Relaxed structures: InAs0.1875P0.8125/In0.875Ga0.125As0.6875P0.3125 on InP(001)

Each layer is strained to the substrate's lattice, and an alloy is one quasirandom cell.

A superlattice of the two layers (As20Ga3In45P28), relaxed in r2SCAN:
96
Lattice="8.3226 0 0 0 8.3226 0 0 0 36.0575" pbc="T T T"
In 4.143 4.234 0.703
In 4.174 8.245 0.655
In 8.297 8.288 0.732
In 0.013 4.192 0.783
P 2.104 4.186 2.242
P 6.215 4.202 2.195
As 2.101 8.3 2.242
P 6.212 8.277 2.197
In 6.186 2.085 3.626
In 2.139 2.122 3.726
In 6.233 6.232 3.731
In 2.085 6.203 3.794
P 4.193 2.096 5.219
As 8.295 2.094 5.186
P 4.179 6.227 5.242
P 8.301 6.225 5.228
In 4.207 0.005 6.684
In 4.174 4.157 6.729
In 8.277 8.291 6.709
In 8.312 4.189 6.754
P 2.088 4.165 8.213
P 6.237 4.164 8.22
As 2.087 8.321 8.215
P 6.235 8.319 8.225
In 2.082 2.123 9.736
In 6.242 2.089 9.691
In 2.087 6.202 9.744
In 6.237 6.233 9.699
P 4.178 2.098 11.192
P 8.308 2.097 11.187
P 4.179 6.225 11.199
P 8.307 6.226 11.194
In 4.206 0 12.642
In 8.279 0.005 12.642
In 4.176 4.162 12.695
In 8.313 4.157 12.693
P 6.242 0.006 14.173
P 2.083 4.164 14.159
P 6.245 4.154 14.181
As 2.082 8.321 14.156
In 6.251 6.239 15.644
In 2.112 2.12 15.671
In 6.22 2.083 15.668
In 2.076 6.204 15.682
P 4.175 6.23 17.118
P 8.314 6.238 17.15
As 0.012 2.084 17.226
P 4.159 2.094 17.174
In 4.155 4.188 18.636
In 4.178 8.299 18.596
In 0.015 4.238 18.716
In 8.313 8.246 18.714
P 6.219 4.178 20.113
P 6.199 8.298 20.136
P 2.114 4.278 20.188
As 2.135 8.201 20.235
In 2.115 2.14 21.596
In 6.203 2.091 21.558
Ga 2.162 6.167 21.649
In 6.166 6.22 21.618
As 0.092 6.229 22.993
As 8.31 2.081 23.077
P 4.07 6.135 23.115
As 4.169 2.177 23.205
In 0.005 4.179 24.603
Ga 4.143 4.229 24.579
In 0.016 8.295 24.591
In 4.138 8.251 24.586
As 6.136 4.196 26.042
As 2.176 4.181 26.07
As 6.241 8.301 26.142
As 2.076 8.31 26.173
In 2.104 2.111 27.672
In 6.213 2.118 27.655
In 2.055 6.218 27.714
In 6.264 6.214 27.702
As 0.002 2.116 29.228
As 4.165 6.233 29.243
P 8.317 6.213 29.204
As 4.155 2.099 29.275
In 8.305 8.264 30.717
In 0.025 4.229 30.795
In 4.139 4.187 30.844
In 4.183 8.309 30.802
P 6.255 4.175 32.244
P 6.266 8.308 32.246
As 2.062 8.215 32.334
P 2.072 4.274 32.351
In 2.064 2.12 33.745
In 6.26 2.087 33.688
In 6.213 6.233 33.733
Ga 2.118 6.2 33.773
As 0.089 6.223 35.19
P 4.074 6.225 35.152
As 4.18 2.092 35.259
As 8.304 2.095 35.299
